Relaxed structures: I4/mcm Ni2B(110) on P4/mmm MnPt(110)

2 cells of Ni2B(110) on 2 of MnPt(110), with [1-1-1] along [1-10]; the film is strained by +2.4% and −2.5% in the plane and +0.3% along its normal. The learned potential PET-MAD placed the film on the substrate, for up to three pairs of terminations. DFT then relaxed up to 6 Å on each side of the interface, with the rest of the substrate held and the rest of the film rigid, and the same atoms of each slab alone.

The interface (16 B, 12 Mn, 32 Ni and 12 Pt atoms), relaxed in r2SCAN+rVV10:
72
Lattice="0 3.9959 0 -7.2976 0 0 0 0 38.4" pbc="T T F"
Pt -5.473 0 6.931
Pt -1.824 0 6.931
Mn -3.649 1.998 6.931
Mn 0 1.998 6.931
Mn -3.649 0 8.929
Mn 0 0 8.929
Pt -5.473 1.998 8.929
Pt -1.824 1.998 8.929
Pt -5.473 0 10.927
Pt -1.824 0 10.927
Mn -3.649 1.998 10.927
Mn 0 1.998 10.927
Mn -3.699 0.009 12.93
Mn -0.047 0.009 12.933
Pt -5.519 1.997 12.92
Pt -1.872 2.018 12.919
Pt -1.909 0.042 14.891
Mn -3.742 2.023 14.947
Mn -0.086 2.004 14.939
Pt -5.55 3.988 14.901
Pt -1.976 2.078 16.849
Pt -5.635 1.96 16.863
Mn -3.824 0.097 17.012
Mn -0.179 3.944 16.972
Ni -2.072 0.863 18.955
Ni -6.984 1.099 18.988
Ni -3.341 2.867 18.986
Ni -5.763 3.101 18.998
Ni -4.558 0.996 19.923
Ni -0.912 2.982 19.947
B -0.937 0.989 20.641
B -6.358 2.058 20.647
B -4.562 2.992 20.643
B -2.772 3.956 20.625
Ni -6.411 0.043 21.203
Ni -2.734 1.968 21.213
Ni -3.963 0.016 22.352
Ni -5.209 1.998 22.362
Ni -0.311 2.007 22.355
Ni -1.564 3.985 22.363
Ni -6.418 0.008 23.542
Ni -2.771 2.007 23.542
B -2.768 0.008 24.112
B -0.944 1.006 24.086
B -6.417 2.006 24.112
B -4.593 3.004 24.086
Ni -4.594 1.007 24.673
Ni -0.945 3.005 24.673
Ni -7.048 1.006 25.845
Ni -2.137 1.008 25.844
Ni -5.786 3.006 25.844
Ni -3.399 3.004 25.845
Ni -4.594 1.008 27.016
Ni -0.945 3.006 27.016
B -2.769 0.007 27.57
B -0.944 1.008 27.595
B -6.418 2.005 27.57
B -4.593 3.006 27.595
Ni -6.419 0.009 28.167
Ni -2.771 2.007 28.167
Ni -3.968 0.01 29.31
Ni -1.578 0.003 29.305
Ni -5.227 2.001 29.305
Ni -0.319 2.008 29.31
Ni -6.424 0.01 30.549
Ni -2.776 2.008 30.549
B -0.953 1.005 31.028
B -4.601 3.003 31.028
B -2.762 0.012 31.064
B -6.411 2.01 31.064
Ni -4.595 1.004 31.553
Ni -0.947 3.002 31.553

The strained slab of I4/mcm Ni2B(110) alone (16 B and 32 Ni atoms), relaxed in r2SCAN+rVV10:
48
Lattice="0 3.9959 0 -7.2976 0 0 0 0 25.6" pbc="T T F"
Ni -7.222 1.048 6.528
Ni -2.304 1.031 6.528
Ni -5.953 3.029 6.529
Ni -3.573 3.046 6.529
Ni -4.763 1.04 7.461
Ni -1.114 3.038 7.461
B -2.938 0.041 8.13
B -6.588 2.039 8.13
B -1.114 1.04 8.152
B -4.763 3.038 8.152
Ni -6.588 0.041 8.734
Ni -2.938 2.039 8.734
Ni -4.136 0.049 9.87
Ni -1.741 0.033 9.869
Ni -5.389 2.031 9.869
Ni -0.487 2.047 9.87
Ni -6.588 0.041 11.061
Ni -2.939 2.039 11.061
B -2.938 0.041 11.624
B -1.114 1.039 11.599
B -6.587 2.039 11.624
B -4.763 3.037 11.599
Ni -4.764 1.039 12.185
Ni -1.115 3.037 12.185
Ni -7.218 1.039 13.357
Ni -2.307 1.041 13.357
Ni -5.956 3.039 13.357
Ni -3.569 3.037 13.357
Ni -4.764 1.04 14.528
Ni -1.115 3.038 14.528
B -2.939 0.04 15.082
B -1.114 1.041 15.107
B -6.588 2.038 15.082
B -4.763 3.039 15.107
Ni -6.589 0.042 15.68
Ni -2.941 2.04 15.68
Ni -4.138 0.043 16.823
Ni -1.748 0.035 16.817
Ni -5.397 2.034 16.817
Ni -0.489 2.041 16.823
Ni -6.594 0.043 18.061
Ni -2.946 2.041 18.061
B -1.123 1.038 18.54
B -4.772 3.036 18.54
B -2.932 0.044 18.576
B -6.581 2.042 18.576
Ni -4.765 1.037 19.066
Ni -1.117 3.035 19.066

The interface (16 B, 12 Mn, 32 Ni and 12 Pt atoms), relaxed in r2SCAN+rVV10:
72
Lattice="0 3.9959 0 -7.2976 0 0 0 0 38.4" pbc="T T F"
Pt -5.473 0 7.108
Pt -1.824 0 7.108
Mn -3.649 1.998 7.108
Mn 0 1.998 7.108
Mn -3.649 0 9.106
Mn 0 0 9.106
Pt -5.473 1.998 9.106
Pt -1.824 1.998 9.106
Pt -5.473 0 11.104
Pt -1.824 0 11.104
Mn -3.649 1.998 11.104
Mn 0 1.998 11.104
Mn -3.65 0 13.099
Pt -5.474 1.997 13.095
Pt -1.826 1.997 13.094
Mn -0.001 3.994 13.099
Mn -3.65 1.995 15.101
Mn -0.004 1.999 15.101
Pt -5.476 3.994 15.08
Pt -1.827 3.995 15.08
Mn -0.005 0.002 17.067
Pt -5.477 1.995 17.055
Pt -1.828 1.998 17.056
Mn -3.652 3.99 17.067
Ni -1.83 0.003 18.751
Ni -5.479 3.99 18.753
B -5.463 1.99 19.268
B -1.83 2 19.282
B -3.656 0.829 19.362
B -0.01 3.177 19.363
Ni 0 1.173 19.785
Ni -3.653 2.831 19.794
Ni -4.839 0.988 21.022
Ni -2.446 0.987 21.02
Ni -6.116 3.004 21.015
Ni -1.212 3.009 21.02
Ni -0.003 0.998 22.167
Ni -3.654 2.997 22.172
B -1.828 1.997 22.745
B -5.479 3.993 22.748
B -3.645 0.999 22.759
B -0.01 2.995 22.756
Ni -5.479 1.996 23.318
Ni -1.827 3.995 23.322
Ni -6.671 0 24.491
Ni -3.022 1.998 24.491
Ni -0.634 1.996 24.491
Ni -4.283 3.994 24.491
Ni -5.478 1.997 25.662
Ni -1.829 3.995 25.662
B -3.653 0.997 26.224
B -1.828 1.997 26.25
B -0.004 2.995 26.224
B -5.477 3.995 26.25
Ni -0.005 0.997 26.811
Ni -3.654 2.995 26.811
Ni -4.85 1.003 27.982
Ni -2.454 0.995 27.982
Ni -6.103 2.993 27.982
Ni -1.201 3.001 27.982
Ni -0.003 1 29.114
Ni -3.652 2.998 29.114
B -3.653 0.999 29.723
B -1.829 1.996 29.713
B -0.004 2.997 29.723
B -5.478 3.994 29.713
Ni -5.476 1.995 30.389
Ni -1.827 3.993 30.389
Ni -3.026 1.996 31.321
Ni -0.63 1.997 31.32
Ni -6.675 3.995 31.321
Ni -4.279 3.995 31.32

The strained slab of I4/mcm Ni2B(110) alone (16 B and 32 Ni atoms), relaxed in r2SCAN+rVV10:
48
Lattice="0 3.9959 0 -7.2976 0 0 0 0 25.6" pbc="T T F"
Ni -5.637 0.451 6.616
Ni -1.991 3.591 6.621
B -2.408 1.635 6.703
B -6.059 2.409 6.658
B -3.699 0.513 7.104
Ni -0.483 1.499 7.061
Ni -4.143 2.541 7.079
B -0.043 3.527 7.094
Ni -2.434 1.017 8.689
Ni -6.105 2.98 8.684
Ni -4.827 0.965 8.818
Ni -1.191 3.038 8.822
Ni 0 1.013 9.759
Ni -3.639 2.989 9.751
B -3.618 1.002 10.431
B -1.835 1.999 10.432
B -7.28 3.004 10.429
B -5.49 3.986 10.431
Ni -1.833 0.011 11.003
Ni -5.475 2.005 10.993
Ni -6.666 0.002 12.161
Ni -4.278 0 12.162
Ni -3.017 2 12.161
Ni -0.629 1.998 12.162
Ni -1.824 0.002 13.333
Ni -5.473 2 13.333
B -5.472 0.002 13.92
B -3.648 1 13.895
B -1.823 1.999 13.92
B -7.296 2.998 13.895
Ni 0 1 14.481
Ni -3.649 2.998 14.481
Ni -4.845 1.005 15.652
Ni -2.449 0.997 15.653
Ni -6.097 2.995 15.653
Ni -1.196 3.003 15.652
Ni -7.296 1.002 16.784
Ni -3.647 3 16.784
B -5.472 0.001 17.384
B -3.648 1.002 17.393
B -1.823 1.999 17.384
B -7.297 2.999 17.393
Ni -1.822 0 18.06
Ni -5.471 1.998 18.06
Ni -6.67 0.001 18.991
Ni -4.274 0.001 18.991
Ni -3.021 1.999 18.991
Ni -0.625 1.999 18.991
